Relaxed point defects in ZrTi5C3 (C2/m)

Each is one defect in a periodic cell, named by the atoms that it adds and removes. Nearby atoms may have rearranged, and its site needn't be the most stable one. Unless it was free, the lattice is the bulk crystal's, which may come from another functional.

O in place of one C atom (C23OTi40Zr8), relaxed in r2SCAN:
72
Lattice="3.5027 7.0667 -7.223 -7.0055 0 14.446 2.7586 0 14.4491" pbc="T T T"
Ti 2.77 5.649 -2.372
O 0 0 0
Ti 0 2.133 0
Ti 0 4.951 0
C 1.033 3.535 1.193
Zr -0.074 0 2.171
Ti 2.122 4.949 2.363
Ti -0.609 3.525 2.645
C -1.732 0 3.613
C 3.131 3.533 3.613
C -0.817 3.536 4.826
Ti -0.733 1.418 4.852
Ti 4.155 4.95 4.861
Ti -0.753 5.654 4.863
Zr 1.427 3.542 5.016
C 0.339 0 6.026
Ti -0.815 3.546 6.997
C -3.503 0 7.223
Ti 1.379 1.413 7.225
Ti -3.503 2.116 7.223
C 1.379 3.537 7.225
Ti -3.503 4.933 7.223
Ti 1.379 5.656 7.225
Ti -1.309 0 7.452
Ti 3.573 3.546 7.453
C -2.469 3.531 8.416
Zr -3.553 0 9.438
Zr 1.331 3.542 9.433
C -1.302 0 9.629
Ti -1.38 2.118 9.586
C 3.575 3.536 9.623
Ti -1.396 4.95 9.588
Ti 3.512 5.654 9.586
Ti 0.782 0 9.886
Ti -4.112 3.541 9.868
C -0.372 3.533 10.836
Ti -1.503 0 11.814
Ti 3.368 3.525 11.804
C -4.32 3.53 12.049
C 0.586 0 12.065
Ti -4.256 1.413 12.086
Ti 0.652 2.117 12.084
Ti 0.636 4.949 12.086
Zr -2.075 3.525 12.239
C -3.158 0 13.248
C 1.725 3.535 13.256
Ti 0.545 0 14.24
Ti -4.318 3.521 14.22
Ti -2.123 1.411 14.448
C -2.123 3.529 14.448
Ti -2.123 5.654 14.448
Ti -4.792 0 14.655
Ti 0.071 3.521 14.676
C -1.089 0 15.647
Zr -2.172 3.525 16.656
C -4.833 0 16.831
Ti 0.009 1.413 16.809
Ti -4.899 2.117 16.811
C 0.073 3.53 16.846
Ti -0.012 5.649 16.821
Ti -2.744 0 17.081
Ti -5.029 0 19.009
Ti -0.135 3.541 19.027
C -2.945 0 19.266
Ti -2.866 2.118 19.309
Zr -0.694 0 19.457
C -1.777 3.531 20.479
Ti -2.937 0 21.443
C -4.586 0 22.869
Ti -3.514 1.418 24.044
C -2.515 0 25.282
Zr -4.173 0 26.725

Cu in place of one Zr atom (C24CuTi40Zr7), relaxed in r2SCAN:
72
Lattice="3.5027 7.0667 -7.223 -7.0055 0 14.446 2.7586 0 14.4491" pbc="T T T"
Ti 2.834 5.636 -2.462
Ti 0.015 4.951 -0.015
C -0.041 0.002 0.129
C 1.021 3.528 1.218
Cu -0.027 0.002 2.2
Ti 2.135 4.955 2.357
Ti -0.607 3.638 2.662
C -1.611 0.001 3.511
C 3.129 3.537 3.613
Ti -0.669 1.434 4.76
C -0.812 3.551 4.843
Ti 4.154 4.95 4.85
Ti -0.76 5.664 4.89
Zr 1.433 3.585 5.031
C 0.331 0.002 5.979
Ti -0.819 3.544 7.01
Ti 1.378 1.414 7.203
Ti -3.488 2.119 7.208
C 1.378 3.54 7.232
Ti 1.384 5.67 7.241
Ti -1.308 0.002 7.434
Ti 3.571 3.518 7.452
C -2.482 3.543 8.441
Zr -3.562 0.002 9.419
Zr 1.333 3.566 9.436
Ti 3.627 5.643 9.542
C -1.31 0.002 9.614
Ti -1.368 2.116 9.579
C 3.575 3.528 9.626
Ti -1.439 4.952 9.637
Ti 0.771 0.002 9.87
Ti -4.11 3.432 9.885
C -0.373 3.534 10.836
Ti -1.514 0.002 11.814
Ti 3.379 3.547 11.801
C 0.575 0.002 12.037
Ti -4.262 1.407 12.113
Ti 0.651 2.121 12.073
C -4.315 3.519 12.065
Ti 0.634 4.952 12.084
Zr -2.07 3.487 12.254
C -3.19 0.002 13.289
C 1.724 3.538 13.25
Ti 0.54 0.002 14.192
Ti -4.321 3.528 14.233
Ti -2.124 5.657 14.426
Ti -2.119 1.401 14.464
Ti 2.716 2.126 14.5
C -2.125 3.531 14.455
Ti 0.068 3.553 14.675
Ti -4.909 0.002 14.764
C -1.043 0.002 15.679
Zr -2.17 3.504 16.659
Ti 0.126 1.428 16.766
C 0.072 3.542 16.849
Ti -0.028 5.658 16.834
C -4.891 0.002 16.867
Ti -4.943 2.119 16.86
Ti -2.745 0.002 17.084
Ti -5.002 0.002 19.015
Ti -0.124 3.522 19.024
C -2.901 0.002 19.25
Ti -2.869 2.118 19.307
Zr -0.636 0.002 19.4
C -1.779 3.532 20.473
Ti -2.921 0.002 21.421
C -0.725 0.002 21.627
Ti -0.787 4.945 21.722
C -4.588 0.002 22.854
Ti -3.53 1.413 24.057
C -2.509 0.001 25.303
Zr -4.193 0.002 26.747

Cu in place of one Ti atom (C24CuTi39Zr8), relaxed in r2SCAN:
72
Lattice="3.5027 7.0667 -7.223 -7.0055 0 14.446 2.7586 0 14.4491" pbc="T T T"
Ti 2.773 5.745 -2.377
C -0.001 0.003 0.009
Ti 0.024 2.136 -0.017
Ti 0.005 4.961 -0.005
C 1.051 3.544 1.19
Zr -0.038 0.05 2.212
Zr -0.044 7.054 2.216
Ti 2.121 4.945 2.375
Ti -0.592 3.497 2.644
Ti 4.275 7.062 2.653
C 3.135 3.543 3.612
C -1.743 7.056 3.623
C -0.826 3.489 4.828
Cu -0.758 1.427 4.866
Ti 4.126 4.948 4.866
Ti -0.716 5.628 4.852
Zr 1.413 3.432 4.995
C 0.335 0.031 6.01
C 0.341 7.063 6.024
Ti -0.837 3.502 6.994
C -3.48 0.029 7.224
C 1.344 3.51 7.2
Ti 1.377 5.648 7.211
Ti 1.411 1.396 7.262
Ti -3.515 4.943 7.251
Ti 3.556 3.526 7.447
Ti -1.31 7.049 7.441
Ti -1.297 0.017 7.476
C -2.462 3.536 8.435
C 2.416 7.051 8.407
Zr 1.32 3.531 9.419
C -1.306 0.004 9.632
Ti -1.399 2.127 9.618
C 3.562 3.54 9.633
Ti -1.389 4.967 9.598
Ti 3.489 5.645 9.575
Ti -4.117 3.544 9.878
Ti 0.78 7.056 9.867
C -0.371 3.537 10.841
C 4.504 7.058 10.829
Ti -1.514 0 11.803
Ti 3.376 3.546 11.802
C -4.315 3.564 12.046
C 0.568 0 12.055
Ti -4.239 1.425 12.079
Ti 0.644 2.121 12.079
Ti 0.652 4.958 12.076
Zr -2.077 3.554 12.243
C 1.724 3.535 13.246
Ti 0.575 0.004 14.222
Ti -4.309 3.562 14.209
Ti 0.574 7.06 14.224
C -2.109 3.549 14.447
Ti -2.124 1.418 14.456
Ti -2.107 5.658 14.451
Ti 0.084 3.534 14.683
C -1.066 7.049 15.664
Ti -4.804 2.128 16.745
Zr -2.152 3.546 16.664
C -4.799 0.024 16.84
Ti -0.028 1.409 16.784
Ti 0.018 5.646 16.82
C 0.096 3.515 16.872
Ti -4.996 0.023 19.026
Ti -0.13 3.496 19.045
C -2.923 0.006 19.267
Ti -2.855 2.123 19.299
Zr -0.689 0.044 19.47
Zr -0.688 7.052 19.471
C -1.788 3.544 20.48
Ti -0.813 2.135 21.739
Ti -3.497 1.417 24.04

Cu in place of one C atom (C23CuTi40Zr8), relaxed in r2SCAN:
72
Lattice="3.5027 7.0667 -7.223 -7.0055 0 14.446 2.7586 0 14.4491" pbc="T T T"
C 3.498 7.063 -7.193
Ti 2.7 5.609 -2.414
Ti 0.005 2.122 0.008
Ti -0.012 4.941 0.026
Ti 2.135 7.022 0.293
C 1.044 3.529 1.205
Zr -0.023 0.013 2.254
Ti 2.085 4.937 2.42
C 2.181 7.059 2.431
Ti -0.631 3.551 2.629
Ti 4.265 7.022 2.676
C -1.741 7.058 3.652
Ti -1.096 1.584 4.597
C -0.844 3.606 4.815
C 4.075 7.058 4.84
Ti 4.095 4.937 4.877
Ti -0.696 5.667 4.868
Zr 1.386 3.353 5.039
Cu 0.429 0.517 5.848
Ti -0.795 3.476 6.994
C 1.402 3.569 7.237
Ti -3.51 4.942 7.249
Ti 1.386 5.658 7.18
Ti 1.561 1.514 7.536
Ti 3.59 3.515 7.476
C -2.445 3.514 8.413
C 2.422 7.045 8.383
Zr -3.561 0.017 9.453
Zr 1.351 3.571 9.457
Ti 3.5 5.632 9.549
Ti -1.373 2.112 9.613
Ti -1.346 4.93 9.56
C -1.265 7.055 9.566
C 3.598 3.529 9.655
Ti 0.82 7.041 9.824
Ti -4.098 3.512 9.871
C -0.366 3.513 10.844
C 4.442 7.006 10.759
Ti -1.354 6.933 11.668
Ti -1.511 0.012 11.812
Ti 3.373 3.521 11.815
C 0.631 7.058 12.016
Ti -4.238 1.425 12.091
Ti 0.647 2.111 12.089
C -4.315 3.53 12.051
Ti 0.674 4.932 12.064
Zr -2.072 3.572 12.249
Zr 2.823 7.024 12.262
C -3.154 0.03 13.254
C 1.725 3.524 13.259
Ti 0.576 0.007 14.221
Ti -4.306 3.573 14.225
Ti 0.552 7.061 14.218
Ti -2.12 1.424 14.451
C -2.117 3.544 14.458
Ti -2.099 5.638 14.491
Ti -4.819 0.001 14.659
Ti 0.066 3.53 14.676
C -1.035 6.992 15.723
Zr -2.191 3.549 16.664
Ti -0.045 1.416 16.779
Ti -4.847 2.113 16.767
C 0.046 3.537 16.827
Ti 0.04 5.639 16.854
C -3.902 3.484 18.088
Ti -0.177 3.59 19.014
Ti -2.805 2.107 19.284
Zr -0.693 7.049 19.491
C -1.794 3.542 20.483
C -0.765 0.001 21.695
Ti -0.758 2.122 21.671
Ti -3.493 1.415 24.085

In in place of one Zr atom (C24InTi40Zr7), relaxed in r2SCAN:
72
Lattice="3.5027 7.0667 -7.223 -7.0055 0 14.446 2.7586 0 14.4491" pbc="T T T"
In 3.46 7.065 -4.991
Ti 2.776 5.643 -2.4
Ti -0.002 2.123 0.01
Ti 0.009 4.944 0.001
C 1.03 3.525 1.213
Ti 2.122 4.95 2.367
Ti -0.608 3.586 2.656
Ti -0.725 1.427 4.822
C -0.808 3.539 4.834
Ti 4.143 4.95 4.853
Ti -0.74 5.653 4.862
Zr 1.434 3.556 5.028
C 0.324 0.002 6
Ti -0.814 3.537 7.007
C -3.498 0.002 7.222
Ti 1.377 1.409 7.208
Ti -3.495 2.126 7.224
C 1.384 3.533 7.227
Ti -3.503 4.947 7.231
Ti 1.39 5.661 7.232
Ti -1.312 0.002 7.455
Ti 3.569 3.529 7.451
C -2.473 3.546 8.435
Zr -3.553 0.001 9.433
Zr 1.331 3.535 9.432
C -1.309 0.002 9.623
Ti -1.382 2.121 9.59
C 3.574 3.531 9.624
Ti -1.382 4.952 9.601
Ti 3.52 5.646 9.592
Ti 0.769 0.002 9.867
Ti -4.11 3.486 9.879
C -5.25 0.002 10.847
C -0.372 3.54 10.836
Ti -1.512 0.002 11.81
Ti 3.374 3.535 11.806
C 0.565 0.002 12.043
Ti -4.242 1.418 12.085
Ti 0.639 2.121 12.077
C -4.31 3.531 12.057
Ti 0.641 4.949 12.086
Zr -2.068 3.515 12.251
C -3.17 0.002 13.264
C 1.723 3.528 13.254
Ti 0.54 0.002 14.196
Ti -4.317 3.533 14.23
C -6.966 0.002 14.424
C -2.119 3.538 14.45
Ti -2.127 5.661 14.432
Ti -2.112 1.41 14.455
Ti -4.844 0.002 14.7
Ti 0.066 3.543 14.674
C -1.057 0.002 15.649
Zr -2.172 3.535 16.655
C -4.727 0.002 16.802
Ti 0.018 1.424 16.814
Ti -4.886 2.119 16.824
C 0.071 3.54 16.847
Ti -0.007 5.655 16.826
Ti -2.691 0.002 17.118
C 0.992 0.002 18.064
C -3.875 3.531 18.059
Ti -5.005 0.002 19.028
Ti -0.129 3.535 19.028
C -2.934 0.002 19.275
Ti -2.862 2.122 19.309
Zr -0.698 0.002 19.471
C -1.78 3.542 20.477
Ti -2.939 0.001 21.443
C -4.59 0.002 22.864
Ti -3.509 1.416 24.049
Zr -4.211 0.002 26.672

In in place of one Ti atom (C24InTi39Zr8), relaxed in r2SCAN:
72
Lattice="3.5027 7.0667 -7.223 -7.0055 0 14.446 2.7586 0 14.4491" pbc="T T T"
Ti 2.752 5.65 -2.339
Ti -0.003 4.94 0.014
C 1.04 3.52 1.203
Zr -0.014 0 2.203
Ti 2.12 4.943 2.38
Ti -0.613 3.531 2.645
C -1.718 0 3.609
C -0.823 3.529 4.826
Ti -0.75 1.417 4.884
Ti 4.13 4.944 4.854
Ti -0.74 5.647 4.85
Zr 1.422 3.529 5.017
C 0.209 0 6.187
Ti -0.81 3.535 7.001
Ti -3.506 2.127 7.237
C 1.39 3.535 7.223
Ti 1.401 5.65 7.204
Ti 1.339 1.42 7.27
Ti -1.391 0 7.508
Ti 3.572 3.53 7.457
C -2.463 3.546 8.426
Zr -3.574 0 9.442
Zr 1.331 3.542 9.436
Ti -1.351 4.953 9.547
C -1.327 0 9.649
Ti -1.383 2.124 9.603
C 3.578 3.533 9.621
Ti 3.531 5.654 9.591
Ti 0.755 0 9.899
Ti -4.116 3.536 9.868
C -0.377 3.562 10.842
Ti -1.516 0 11.808
Ti 3.362 3.539 11.802
C -4.325 3.537 12.049
C 0.562 0 12.056
Ti -4.243 1.42 12.073
Ti 0.627 2.123 12.077
Ti 0.671 4.951 12.066
Zr -2.08 3.538 12.24
C -3.147 0 13.238
C 1.715 3.541 13.25
Ti 0.576 0 14.225
Ti -4.313 3.531 14.224
Ti -2.102 1.416 14.427
Ti 2.747 2.125 14.447
C -2.113 3.532 14.446
C 2.74 0 14.451
Ti -2.164 5.647 14.493
Ti -4.854 0 14.554
Ti 0.069 3.537 14.68
C -1.067 0 15.641
C -4.678 0 16.603
Zr -2.172 3.525 16.659
Ti 0.028 1.413 16.814
Ti -4.854 2.113 16.77
C 0.075 3.534 16.844
Ti -0.02 5.651 16.817
Ti -2.703 0 17.09
C -3.88 3.504 18.065
Ti -0.141 3.527 19.025
In -5.083 0 19.06
C -2.81 0 19.222
Ti -2.832 2.115 19.289
Zr -0.641 0 19.492
C -1.788 3.526 20.473
Ti -2.933 0 21.461
C -0.786 0 21.685
Ti -0.756 4.942 21.67
C -4.604 0 22.867
Ti -3.522 1.415 24.04
C -2.511 0 25.283
Zr -4.209 0 26.683

In in place of one C atom (C23InTi40Zr8), relaxed in r2SCAN:
72
Lattice="3.5027 7.0667 -7.223 -7.0055 0 14.446 2.7586 0 14.4491" pbc="T T T"
Zr 3.448 7.042 -5.191
Ti 2.809 5.667 -2.461
Ti 2.188 7.057 0.205
C 0.992 3.531 1.2
Zr -0.082 7.004 2.196
Ti 2.101 4.935 2.362
C 2.184 7.036 2.362
Ti -0.656 3.565 2.661
Ti 4.265 7.059 2.667
C 3.108 3.541 3.624
Ti 1.985 7.038 4.549
Ti -0.732 1.394 4.775
C -0.823 3.496 4.831
C 4.063 7.049 4.802
Ti 4.16 4.936 4.877
Ti -0.771 5.609 4.873
Zr 1.418 3.502 5.022
C 0.329 0.037 5.999
C 0.399 6.963 5.984
Ti 3.873 7.053 6.948
Ti -0.82 3.453 7.012
Ti 1.38 1.395 7.236
C 1.388 3.474 7.219
Ti 1.459 5.598 7.196
Ti 3.56 3.48 7.471
Ti -1.026 6.345 7.6
C -2.475 3.454 8.421
C 2.366 7.061 8.447
Zr 1.29 3.556 9.43
Ti -1.425 2.072 9.62
C 3.536 3.519 9.647
Ti 3.517 5.638 9.551
Ti -1.509 4.868 9.714
C -1.32 6.98 9.68
Ti -4.139 3.493 9.858
Ti 0.758 7.027 9.902
C 4.536 7.045 10.764
C -0.389 3.495 10.859
Ti 3.365 3.495 11.831
Ti -4.077 1.383 11.879
C -4.308 3.563 12.005
Ti 0.617 2.099 12.104
Ti 0.586 4.956 12.073
C 0.567 7.061 12.072
Zr 2.826 7.044 12.215
Zr -2.091 3.517 12.265
C 1.613 3.612 13.249
In -5.234 1.582 14.183
Ti -4.264 3.931 14.208
Ti 0.555 7.065 14.228
Ti -2.11 5.694 14.44
C 2.745 7.048 14.432
Ti -2.214 1.392 14.463
C -2.157 3.567 14.464
Ti 2.734 4.939 14.46
Ti 2.163 2.214 14.64
Ti -0.028 3.656 14.71
Zr -2.21 3.545 16.667
Ti -0.007 1.411 16.775
Ti -4.896 2.082 16.862
C 0.009 3.54 16.89
Ti -0.075 5.656 16.901
C 0.963 7.041 18.113
Ti -5.033 0.012 19.015
Ti -0.15 3.487 19.042
Ti -2.882 2.096 19.287
C -1.805 3.486 20.481
Ti -0.77 2.075 21.676
Ti -0.786 4.869 21.684
C -4.59 0.012 22.902
Ti -3.532 1.404 24.104
Zr -4.215 0.006 26.839

Li in place of one Zr atom (C24LiTi40Zr7), relaxed in r2SCAN:
72
Lattice="3.5027 7.0667 -7.223 -7.0055 0 14.446 2.7586 0 14.4491" pbc="T T T"
Ti 2.792 5.641 -2.429
Ti 0.017 4.946 -0.007
C -0.026 0.002 0.077
C 1.018 3.507 1.22
Li -0.012 0.002 2.2
Ti 2.127 4.951 2.357
Ti -0.61 3.632 2.664
C -1.647 0.002 3.542
C 3.131 3.535 3.613
Ti -0.711 1.429 4.793
C -0.815 3.55 4.842
Ti 4.148 4.95 4.851
Ti -0.756 5.663 4.888
Zr 1.429 3.568 5.026
C 0.333 0.002 5.976
Ti -0.816 3.541 7.009
C -3.49 0.002 7.196
Ti 1.378 1.412 7.204
Ti -3.486 2.125 7.216
C 1.382 3.537 7.228
Ti 1.384 5.666 7.238
Ti -1.31 0.002 7.442
Ti 3.573 3.525 7.454
C -2.485 3.564 8.443
Zr -3.558 0.002 9.424
Zr 1.334 3.554 9.433
C -1.311 0.002 9.617
Ti -1.376 2.12 9.58
C 3.575 3.529 9.627
Ti -1.402 4.96 9.622
Ti 3.589 5.651 9.577
Ti 0.766 0.002 9.865
Ti -4.113 3.438 9.887
C -5.26 0.001 10.849
C -0.371 3.536 10.836
Ti -1.517 0.002 11.81
Ti 3.375 3.54 11.802
C 0.565 0.002 12.034
Ti -4.259 1.408 12.11
Ti 0.645 2.12 12.074
C -4.318 3.52 12.065
Ti 0.639 4.951 12.083
Zr -2.074 3.503 12.249
C -3.185 0.002 13.284
C 1.722 3.536 13.25
Ti 0.553 0.002 14.191
Ti -4.319 3.53 14.232
Ti -2.125 5.659 14.427
Ti -2.118 1.404 14.46
Ti 2.732 2.115 14.468
C -2.121 3.534 14.451
Ti 0.071 3.546 14.677
Ti -4.905 0.002 14.752
C -1.038 0.002 15.661
Zr -2.169 3.517 16.656
Ti 0.087 1.419 16.8
Ti -4.905 2.111 16.845
C 0.072 3.542 16.85
Ti -0.022 5.658 16.827
C -4.823 0.002 16.852
Ti -2.714 0.002 17.099
Ti -4.994 0.002 19.01
Ti -0.128 3.53 19.025
C -2.91 0.002 19.263
Ti -2.864 2.12 19.306
Zr -0.659 0.002 19.431
C -1.781 3.534 20.473
Ti -2.926 0.002 21.431
Ti -0.77 4.956 21.691
C -4.59 0.002 22.856
Ti -3.524 1.413 24.05
Zr -4.205 0.002 26.708

Li in place of one Ti atom (C24LiTi39Zr8), relaxed in r2SCAN:
72
Lattice="3.5027 7.0667 -7.223 -7.0055 0 14.446 2.7586 0 14.4491" pbc="T T T"
Ti 2.773 5.738 -2.379
C 3.858 7.056 -1.191
Ti 0.018 2.136 -0.01
Ti 0.002 4.959 -0.005
Ti 2.222 7.055 0.254
C 1.049 3.546 1.191
Zr -0.051 0.029 2.211
Zr -0.042 7.059 2.21
Ti 2.123 4.944 2.376
Ti -0.596 3.528 2.649
Ti 4.276 7.057 2.655
C 3.132 3.536 3.614
Li -0.762 1.421 4.847
C -0.831 3.553 4.825
Ti 4.122 4.947 4.864
Ti -0.72 5.668 4.852
Zr 1.401 3.462 4.993
Ti -0.845 3.538 6.983
C -3.465 0.029 7.214
C 1.333 3.499 7.197
Ti 1.367 5.646 7.207
Ti 1.416 1.382 7.263
Ti 3.547 3.52 7.442
Ti -1.317 7.056 7.444
C -2.469 3.537 8.431
C 2.404 7.045 8.401
Zr 1.317 3.524 9.416
C -1.303 0.003 9.63
Ti -1.4 2.125 9.606
C 3.56 3.529 9.631
Ti -1.392 4.962 9.596
Ti 3.469 5.629 9.552
Ti -4.119 3.54 9.877
Ti 0.768 7.052 9.865
C -5.249 0.001 10.839
C -0.374 3.529 10.837
C 4.478 7.014 10.802
Ti -1.516 0.002 11.801
Ti 3.371 3.54 11.802
Ti -1.498 7.061 11.813
C -4.317 3.564 12.046
C 0.565 -0.001 12.054
Ti -4.242 1.433 12.078
Ti 0.641 2.119 12.078
Ti 0.648 4.952 12.075
Zr -2.078 3.549 12.243
C 1.72 3.531 13.248
C -3.163 0.011 13.25
Ti 0.567 0.002 14.218
Ti -4.313 3.559 14.209
Ti 0.58 7.058 14.224
C -2.117 3.536 14.449
C 2.748 0.005 14.458
Ti -2.128 1.414 14.457
Ti -2.085 5.64 14.473
Ti 0.08 3.527 14.684
C -1.059 7.046 15.668
Zr -2.155 3.537 16.666
C -4.812 0.019 16.847
Ti -0.037 1.395 16.779
Ti -4.827 2.125 16.759
Ti 0.019 5.644 16.82
C 0.094 3.505 16.877
Ti -0.127 3.529 19.043
C -2.927 0 19.268
Ti -2.859 2.119 19.302
Zr -0.694 0.021 19.458
Zr -0.69 7.06 19.47
C -1.796 3.546 20.479
Ti -0.811 2.136 21.728
Ti -0.767 4.945 21.699
Ti -3.497 1.415 24.037

Li in place of one C atom (C23LiTi40Zr8), relaxed in r2SCAN:
72
Lattice="3.5027 7.0667 -7.223 -7.0055 0 14.446 2.7586 0 14.4491" pbc="T T T"
Zr 3.43 7.055 -5.179
Ti 2.809 5.657 -2.46
Ti 2.179 7.027 0.213
C 1.069 3.415 1.135
Zr -0.09 7.038 2.215
Ti 2.05 4.931 2.363
C 2.17 7.037 2.392
Ti -0.637 3.514 2.632
Ti 4.256 7.049 2.668
C 3.107 3.56 3.626
Ti 1.974 7.062 4.581
Ti -0.746 1.395 4.789
C -0.836 3.504 4.82
C 4.081 7.045 4.798
Ti 4.154 4.937 4.879
Ti -0.744 5.614 4.863
Zr 1.406 3.518 5.026
C 0.323 0.034 6
Ti -0.839 3.501 7.002
Ti 3.89 7.055 6.95
Ti 1.358 1.393 7.241
C 1.363 3.492 7.228
Ti 1.395 5.615 7.183
Ti 3.546 3.478 7.466
Ti -1.158 6.561 7.507
C -2.497 3.441 8.427
C 2.366 7.039 8.442
Zr 1.29 3.547 9.434
Ti 3.511 5.631 9.549
Ti -1.395 2.077 9.598
C 3.533 3.512 9.637
C -1.349 7.015 9.64
Ti -1.498 4.89 9.652
Ti -4.148 3.469 9.868
Ti 0.729 7.041 9.871
C 4.527 7.039 10.774
C -0.398 3.512 10.851
Ti 3.353 3.516 11.823
Ti -4.258 1.385 12.015
C -4.34 3.537 12.045
Ti 0.635 2.093 12.095
Ti 0.583 4.943 12.088
C 0.556 7.053 12.054
Zr -2.106 3.488 12.249
Zr 2.814 7.027 12.219
C 1.658 3.574 13.248
C -3.201 0.017 13.257
Ti -4.303 3.918 14.195
Ti 0.549 7.059 14.225
C -2.14 3.56 14.444
Ti -2.105 5.674 14.419
C 2.736 7.038 14.441
Ti -2.127 1.394 14.457
Li -4.931 1.741 14.466
Ti 2.479 2.147 14.475
Ti 2.73 4.933 14.493
Ti 0.02 3.564 14.697
C -1.094 7.06 15.67
Zr -2.217 3.519 16.648
Ti -0.003 1.397 16.769
Ti -4.927 2.093 16.927
C 0.025 3.521 16.864
Ti -0.054 5.636 16.861
C 0.937 7.021 18.103
Ti -5.041 0.004 19.006
Ti -0.157 3.485 19.028
Ti -2.892 2.094 19.29
Zr -0.671 7.063 19.654
C -1.81 3.489 20.479
Ti -0.768 2.07 21.657
Ti -0.796 4.864 21.699
Ti -3.556 1.397 24.107

Cd in place of one Zr atom (C24CdTi40Zr7), relaxed in r2SCAN:
72
Lattice="3.5027 7.0667 -7.223 -7.0055 0 14.446 2.7586 0 14.4491" pbc="T T T"
Ti 2.77 5.637 -2.399
Ti 0.008 4.944 -0.002
C 1.022 3.513 1.214
Cd -0.051 0 2.229
Ti 2.119 4.949 2.362
Ti -0.612 3.594 2.658
C 3.128 3.532 3.612
Ti -0.732 1.429 4.824
C -0.813 3.541 4.836
Ti 4.139 4.948 4.852
Ti -0.747 5.654 4.869
Zr 1.429 3.556 5.026
C 0.32 0 5.989
Ti -0.817 3.538 7.008
Ti 1.373 1.408 7.204
Ti -3.495 2.123 7.221
C 1.382 3.532 7.225
Ti 1.385 5.66 7.233
Ti -1.315 0 7.454
Ti 3.567 3.527 7.45
C -2.481 3.553 8.437
Zr -3.557 0 9.431
Zr 1.328 3.535 9.43
C -1.313 0 9.622
Ti -1.384 2.118 9.585
C 3.571 3.529 9.623
Ti -1.381 4.947 9.602
Ti 3.527 5.644 9.594
Ti 0.764 0 9.863
Ti -4.115 3.472 9.881
C -5.254 0 10.845
C -0.374 3.535 10.835
Ti -1.516 0 11.811
Ti 3.371 3.534 11.803
C 0.561 0 12.039
Ti -4.25 1.413 12.092
Ti 0.637 2.118 12.075
C -4.316 3.526 12.059
Ti 0.636 4.947 12.084
Zr -2.074 3.51 12.249
C -3.176 0 13.269
C 1.718 3.53 13.251
Ti 0.543 0 14.19
Ti -4.32 3.529 14.231
C -6.976 0 14.426
Ti 2.752 2.124 14.449
C -2.121 3.535 14.448
Ti -2.129 5.659 14.427
Ti -2.117 1.406 14.456
Ti -4.865 0 14.715
Ti 0.064 3.539 14.673
C -1.05 0 15.649
Zr -2.175 3.532 16.653
C -4.738 0 16.813
Ti 0.024 1.422 16.817
Ti -4.883 2.119 16.825
C 0.068 3.538 16.846
Ti -0.012 5.653 16.822
Ti -2.692 0 17.111
C 1.005 0 18.064
Ti -5.005 0 19.018
Ti -0.132 3.533 19.026
C -2.935 0 19.272
Ti -2.866 2.12 19.307
Zr -0.699 0 19.464
C -1.784 3.537 20.474
Ti -2.943 0 21.439
C -0.744 0 21.666
Ti -0.751 4.942 21.672
C -4.595 0 22.861
Ti -3.515 1.413 24.045
Zr -4.213 0 26.671

Cd in place of one Ti atom (C24CdTi39Zr8), relaxed in r2SCAN:
72
Lattice="3.5027 7.0667 -7.223 -7.0055 0 14.446 2.7586 0 14.4491" pbc="T T T"
Ti 2.757 5.649 -2.372
Ti 0.005 4.941 0.006
C 1.054 3.498 1.188
Zr -0.037 0 2.201
Ti 2.115 4.944 2.362
Ti -0.607 3.526 2.637
C -0.817 3.531 4.821
Ti 4.145 4.947 4.845
Ti -0.709 5.638 4.826
Ti -0.746 1.417 4.851
Zr 1.427 3.53 5.017
C 0.321 0 6.03
Ti -0.807 3.504 6.993
Ti 1.383 1.409 7.227
Ti -3.497 2.126 7.229
C 1.391 3.528 7.223
Ti 1.406 5.649 7.192
Ti -1.312 0 7.443
Ti 3.577 3.528 7.46
C -2.448 3.569 8.411
Zr -3.542 0 9.419
Zr 1.332 3.534 9.429
C -1.295 0 9.598
Ti -1.388 2.123 9.585
C 3.567 3.532 9.633
Ti -1.39 4.947 9.638
Ti 3.48 5.652 9.597
Ti 0.792 0 9.859
Ti -4.11 3.54 9.86
C -0.369 3.535 10.838
C -5.234 0 10.858
Ti -1.46 0 11.74
Ti 3.372 3.535 11.799
C 0.594 0 12.021
Ti -4.212 1.428 12.049
C -4.319 3.536 12.044
Ti 0.642 2.12 12.068
Ti 0.645 4.949 12.082
Zr -2.076 3.537 12.24
C -3.056 0 13.144
C 1.715 3.532 13.246
Ti 0.481 0 14.175
Ti -4.309 3.563 14.216
Ti -2.097 1.417 14.415
C -2.112 3.539 14.446
Ti -2.12 5.658 14.45
C 2.545 0 14.497
Ti 2.701 2.13 14.46
Cd -4.787 0 14.637
Ti 0.075 3.538 14.683
C -1.122 0 15.655
Zr -2.17 3.532 16.652
Ti -0.022 1.415 16.82
Ti 0.005 5.652 16.838
Ti -4.893 2.12 16.861
C 0.064 3.534 16.856
C -4.847 0 16.986
Ti -2.734 0 17.13
C 1.005 0 18.05
C -3.872 3.531 18.061
Ti -0.131 3.532 19.022
Ti -5.003 0 19.101
C -2.928 0 19.286
Ti -2.858 2.118 19.305
Zr -0.693 0 19.464
C -1.787 3.535 20.469
Ti -2.928 0 21.454
C -0.746 0 21.671
Ti -0.802 4.936 21.683
C -4.57 0 22.877
Ti -3.498 1.415 24.061
Zr -4.198 0 26.702
